Relaxed crystal structures

GaTa4Te6Se2 (Imm2), relaxed in r2SCAN+rVV10:
{"group": "Imm2", "cell": {"a": 7.722, "b": 7.903, "c": 10.95}, "sites": [["Ga", "2a", 0, 0, 0], ["Ta", "4c", 0.1861, 0, 0.4151], ["Ta", "4d", 0, 0.2105, 0.6064], ["Te", "4c", 0.2664, 0, 0.1462], ["Te", "4c", 0.2688, 0, 0.6584], ["Te", "4d", 0, 0.2794, 0.8752], ["Se", "4d", 0, 0.2629, 0.3806]]}

Co(SO4)F (P-1), relaxed in r2SCAN+rVV10:
{"group": "P-1", "cell": {"a": 5.12, "b": 5.017, "c": 7.303, "alpha": 68.28, "beta": 68.45, "gamma": 85.13}, "sites": [["Co", "1a", 0, 0, 0], ["Co", "1g", 0, 0.5, 0.5], ["S", "2i", 0.3657, 0.0725, 0.2637], ["O", "2i", 0.2399, 0.1959, 0.4287], ["O", "2i", 0.2327, 0.1692, 0.1043], ["O", "2i", 0.3325, 0.8408, 0.8354], ["O", "2i", 0.332, 0.7523, 0.3688], ["F", "2i", 0.0579, 0.3433, 0.7696]]}

CaV3O5 (Cmcm), relaxed in r2SCAN+rVV10:
{"group": "Cmcm", "cell": {"a": 3.022, "b": 9.82, "c": 12.533}, "sites": [["Ca", "4c", 0, 0.4829, 0.25], ["V", "4a", 0, 0, 0], ["V", "8f", 0, 0.2648, 0.6079], ["O", "4c", 0, 0.808, 0.25], ["O", "8f", 0, 0.0985, 0.1359], ["O", "8f", 0, 0.3664, 0.0483]]}
